Relaxed structures: SrZnOTe

In SrZnOTe, every Sr atom was replaced by Ca or Pb. Each began in the structure of SrZnOTe, and the atoms and the lattice relaxed within its symmetry.

CaZnOTe (P63mc), relaxed in TM (VASP):
{"group": "P6_3mc", "cell": {"a": 4.026, "c": 11.986}, "sites": [["Ca", "2b", "1/3", "2/3", 0.0018], ["O", "2a", 0, 0, 0.038], ["Te", "2b", "1/3", "2/3", 0.2945], ["Zn", "2a", 0, 0, 0.1981]]}

PbZnOTe (P63mc), relaxed in r2SCAN (VASP):
{"group": "P6_3mc", "cell": {"a": 4.141, "c": 12.563}, "sites": [["O", "2a", 0, 0, 0.0484], ["Pb", "2b", "1/3", "2/3", 0.9942], ["Te", "2b", "1/3", "2/3", 0.2884], ["Zn", "2a", 0, 0, 0.2013]]}

CaZnOTe (P63mc), held on the lattice of SrZnOTe, relaxed in PBEsol (VASP):
{"group": "P6_3mc", "cell": {"a": 4.153, "c": 12.281}, "sites": [["Ca", "2b", "1/3", "2/3", 0.0077], ["O", "2a", 0, 0, 0.0401], ["Te", "2b", "1/3", "2/3", 0.2878], ["Zn", "2a", 0, 0, 0.1967]]}

CaZnOTe (P63mc), held on the lattice of SrZnOTe, relaxed in TM (VASP):
{"group": "P6_3mc", "cell": {"a": 4.168, "c": 12.265}, "sites": [["Ca", "2b", "1/3", "2/3", 0.0065], ["O", "2a", 0, 0, 0.0397], ["Te", "2b", "1/3", "2/3", 0.2884], ["Zn", "2a", 0, 0, 0.1977]]}
